Relaxed structures from a DFT study of CH3CH2I adsorbed on Ni(111)

They can include metastable forms and reference structures, such as a clean host or a free molecule. Learned potentials proposed many of the starting structures, and made any amorphous part.

A slab (C2H5INi64, net moment 39.2 μB), relaxed in rev-vdW-DF2 with the first 32 atoms held:
72
Lattice="9.8909 0 0 -4.9455 8.5658 0 0 0 25" pbc="T T F"
Ni 0 0 6
Ni 2.473 0 6
Ni 4.946 0 6
Ni 7.418 0 6
Ni -1.236 2.141 6
Ni 1.236 2.141 6
Ni 3.709 2.141 6
Ni 6.182 2.141 6
Ni -2.473 4.283 6
Ni 0 4.283 6
Ni 2.473 4.283 6
Ni 4.946 4.283 6
Ni -3.709 6.424 6
Ni -1.236 6.424 6
Ni 1.236 6.424 6
Ni 3.709 6.424 6
Ni 0 1.428 8.019
Ni 2.473 1.428 8.019
Ni 4.946 1.428 8.019
Ni 7.418 1.428 8.019
Ni -1.236 3.569 8.019
Ni 1.236 3.569 8.019
Ni 3.709 3.569 8.019
Ni 6.182 3.569 8.019
Ni -2.473 5.71 8.019
Ni 0 5.71 8.019
Ni 2.473 5.71 8.019
Ni 4.946 5.71 8.019
Ni -3.709 7.852 8.019
Ni -1.236 7.852 8.019
Ni 1.236 7.852 8.019
Ni 3.709 7.852 8.019
Ni 3.714 0.707 10.037
Ni 8.659 0.713 10.029
Ni 0.004 2.85 10.028
Ni 2.474 2.853 10.024
Ni 4.952 2.853 10.023
Ni 7.422 2.851 10.028
Ni -1.232 4.996 10.025
Ni 1.238 4.996 10.029
Ni 3.713 4.996 10.032
Ni 6.189 4.997 10.03
Ni -2.466 7.143 10.04
Ni 0.003 7.142 10.038
Ni 2.476 7.138 10.032
Ni 4.951 7.138 10.032
Ni 1.254 0.705 10.053
Ni 6.173 0.704 10.052
Ni 7.437 -0.001 12.029
Ni 9.882 0.001 12.03
Ni -1.233 2.143 12.031
Ni 1.228 2.158 12.025
Ni 3.711 2.173 11.996
Ni 6.196 2.156 12.023
Ni -2.469 4.28 12.029
Ni 0.004 4.279 12.028
Ni 2.477 4.285 12.029
Ni 4.952 4.286 12.028
Ni -1.231 6.387 12.021
Ni 1.256 6.411 12.023
Ni 3.714 6.421 12.034
Ni 6.173 6.414 12.024
Ni 2.449 0.013 12.091
Ni 4.979 0.006 12.091
I -1.212 8.249 14.302
H 5.907 2.097 14.655
H 3.379 2.346 14.693
C 3.912 1.678 15.383
C 5.355 2.032 15.608
H 5.412 3.028 16.081
H 5.866 1.312 16.263
H 3.328 1.495 16.293

A slab (C2H5INi64, net moment 39.2 μB), relaxed in rev-vdW-DF2 with the first 32 atoms held:
72
Lattice="9.8909 0 0 -4.9455 8.5658 0 0 0 25" pbc="T T F"
Ni 0 0 6
Ni 2.473 0 6
Ni 4.946 0 6
Ni 7.418 0 6
Ni -1.236 2.141 6
Ni 1.236 2.141 6
Ni 3.709 2.141 6
Ni 6.182 2.141 6
Ni -2.473 4.283 6
Ni 0 4.283 6
Ni 2.473 4.283 6
Ni 4.946 4.283 6
Ni -3.709 6.424 6
Ni -1.236 6.424 6
Ni 1.236 6.424 6
Ni 3.709 6.424 6
Ni 0 1.428 8.019
Ni 2.473 1.428 8.019
Ni 4.946 1.428 8.019
Ni 7.418 1.428 8.019
Ni -1.236 3.569 8.019
Ni 1.236 3.569 8.019
Ni 3.709 3.569 8.019
Ni 6.182 3.569 8.019
Ni -2.473 5.71 8.019
Ni 0 5.71 8.019
Ni 2.473 5.71 8.019
Ni 4.946 5.71 8.019
Ni -3.709 7.852 8.019
Ni -1.236 7.852 8.019
Ni 1.236 7.852 8.019
Ni 3.709 7.852 8.019
Ni 1.238 0.711 10.032
Ni 3.712 0.71 10.031
Ni 6.186 0.709 10.022
Ni -0.002 2.85 10.038
Ni 2.474 2.854 10.029
Ni 4.947 2.855 10.023
Ni 7.426 2.854 10.037
Ni -1.237 4.988 10.04
Ni 1.238 4.993 10.025
Ni 3.715 4.996 10.028
Ni -2.47 7.133 10.032
Ni 0.003 7.131 10.029
Ni 2.478 7.137 10.028
Ni 4.948 7.135 10.029
Ni 8.658 0.726 10.051
Ni 6.198 4.986 10.053
Ni 1.257 2.131 12.023
Ni 3.709 2.136 12.029
Ni 6.154 2.123 11.995
Ni 0.034 4.296 12.021
Ni 2.477 4.281 12.028
Ni 4.927 4.282 12.024
Ni -1.232 6.437 12.024
Ni 1.24 6.422 12.029
Ni 3.709 6.42 12.031
Ni 6.177 6.431 12.03
Ni -4.936 8.55 12.029
Ni 2.467 8.545 12.022
Ni -2.468 8.562 12.033
Ni 0 8.558 12.028
Ni 8.665 2.109 12.091
Ni 7.395 4.296 12.091
I -1.583 3.337 14.303
H 7.267 0.254 14.634
H 5.812 2.335 14.67
C 6.651 2.195 15.367
C 7.049 0.764 15.588
H 6.206 0.224 16.055
H 7.924 0.668 16.247
H 6.517 2.79 16.279

A slab (C2H5INi64, net moment 39.2 μB), relaxed in rev-vdW-DF2 with the first 32 atoms held:
72
Lattice="9.8909 0 0 -4.9455 8.5658 0 0 0 25" pbc="T T F"
Ni 0 0 6
Ni 2.473 0 6
Ni 4.946 0 6
Ni 7.418 0 6
Ni -1.236 2.141 6
Ni 1.236 2.141 6
Ni 3.709 2.141 6
Ni 6.182 2.141 6
Ni -2.473 4.283 6
Ni 0 4.283 6
Ni 2.473 4.283 6
Ni 4.946 4.283 6
Ni -3.709 6.424 6
Ni -1.236 6.424 6
Ni 1.236 6.424 6
Ni 3.709 6.424 6
Ni 0 1.428 8.019
Ni 2.473 1.428 8.019
Ni 4.946 1.428 8.019
Ni 7.418 1.428 8.019
Ni -1.236 3.569 8.019
Ni 1.236 3.569 8.019
Ni 3.709 3.569 8.019
Ni 6.182 3.569 8.019
Ni -2.473 5.71 8.019
Ni 0 5.71 8.019
Ni 2.473 5.71 8.019
Ni 4.946 5.71 8.019
Ni -3.709 7.852 8.019
Ni -1.236 7.852 8.019
Ni 1.236 7.852 8.019
Ni 3.709 7.852 8.019
Ni 1.24 0.717 10.037
Ni 3.713 0.713 10.032
Ni 6.187 0.714 10.032
Ni 8.662 0.718 10.04
Ni 0.005 2.849 10.037
Ni 4.95 2.854 10.029
Ni -1.235 4.995 10.024
Ni 1.243 4.995 10.023
Ni 3.713 4.992 10.028
Ni 6.186 4.992 10.028
Ni -2.471 7.137 10.029
Ni 0.004 7.137 10.031
Ni 2.48 7.138 10.03
Ni 4.95 7.138 10.025
Ni 2.464 2.845 10.051
Ni 7.436 2.847 10.053
Ni 3.728 2.14 12.029
Ni 6.173 2.142 12.03
Ni -2.481 4.299 12.025
Ni 0.002 4.314 11.996
Ni 2.487 4.297 12.023
Ni 4.949 4.284 12.031
Ni -3.705 6.42 12.028
Ni -1.232 6.426 12.029
Ni 1.243 6.427 12.028
Ni 3.713 6.421 12.029
Ni 4.951 8.528 12.021
Ni -2.452 8.552 12.022
Ni 0.006 8.563 12.033
Ni 2.464 8.555 12.024
Ni 1.27 2.147 12.09
Ni 8.631 2.155 12.091
I 0.027 1.819 14.3
H 2.222 4.217 14.64
H -0.303 4.485 14.695
C 0.229 3.812 15.381
C 1.675 4.154 15.597
H 1.744 5.149 16.072
H 2.186 3.429 16.247
H -0.351 3.633 16.295

A slab (C2H5INi64, net moment 39.2 μB), relaxed in rev-vdW-DF2 with the first 32 atoms held:
72
Lattice="9.8909 0 0 -4.9455 8.5658 0 0 0 25" pbc="T T F"
Ni 0 0 6
Ni 2.473 0 6
Ni 4.946 0 6
Ni 7.418 0 6
Ni -1.236 2.141 6
Ni 1.236 2.141 6
Ni 3.709 2.141 6
Ni 6.182 2.141 6
Ni -2.473 4.283 6
Ni 0 4.283 6
Ni 2.473 4.283 6
Ni 4.946 4.283 6
Ni -3.709 6.424 6
Ni -1.236 6.424 6
Ni 1.236 6.424 6
Ni 3.709 6.424 6
Ni 0 1.428 8.019
Ni 2.473 1.428 8.019
Ni 4.946 1.428 8.019
Ni 7.418 1.428 8.019
Ni -1.236 3.569 8.019
Ni 1.236 3.569 8.019
Ni 3.709 3.569 8.019
Ni 6.182 3.569 8.019
Ni -2.473 5.71 8.019
Ni 0 5.71 8.019
Ni 2.473 5.71 8.019
Ni 4.946 5.71 8.019
Ni -3.709 7.852 8.019
Ni -1.236 7.852 8.019
Ni 1.236 7.852 8.019
Ni 3.709 7.852 8.019
Ni 1.24 0.71 10.028
Ni 3.713 0.709 10.028
Ni 6.184 0.712 10.024
Ni 8.661 0.712 10.023
Ni 0.008 2.855 10.03
Ni 2.477 2.855 10.025
Ni 4.947 2.854 10.029
Ni 7.423 2.854 10.032
Ni -1.231 4.997 10.032
Ni 1.243 5.001 10.04
Ni 3.712 5 10.037
Ni 6.185 4.996 10.032
Ni -2.468 7.137 10.029
Ni 2.477 7.132 10.037
Ni 0.018 7.13 10.053
Ni 4.936 7.128 10.051
Ni 0.015 0.014 12.023
Ni 2.476 0.002 12.031
Ni 4.938 0.016 12.025
Ni 7.42 0.032 11.996
Ni -1.23 2.144 12.028
Ni 1.24 2.138 12.029
Ni 3.713 2.138 12.028
Ni 6.186 2.143 12.029
Ni 2.478 4.245 12.021
Ni -2.467 4.28 12.033
Ni -0.008 4.272 12.024
Ni 4.966 4.269 12.023
Ni -3.69 6.423 12.029
Ni -1.245 6.425 12.03
Ni 1.213 6.437 12.091
Ni 3.743 6.43 12.09
I 2.5 6.103 14.301
H 4.676 8.52 14.643
H 7.094 0.201 14.696
C 2.686 8.097 15.382
C 4.13 8.451 15.599
H 9.135 0.879 16.076
H 4.645 7.728 16.248
H 2.107 7.913 16.296
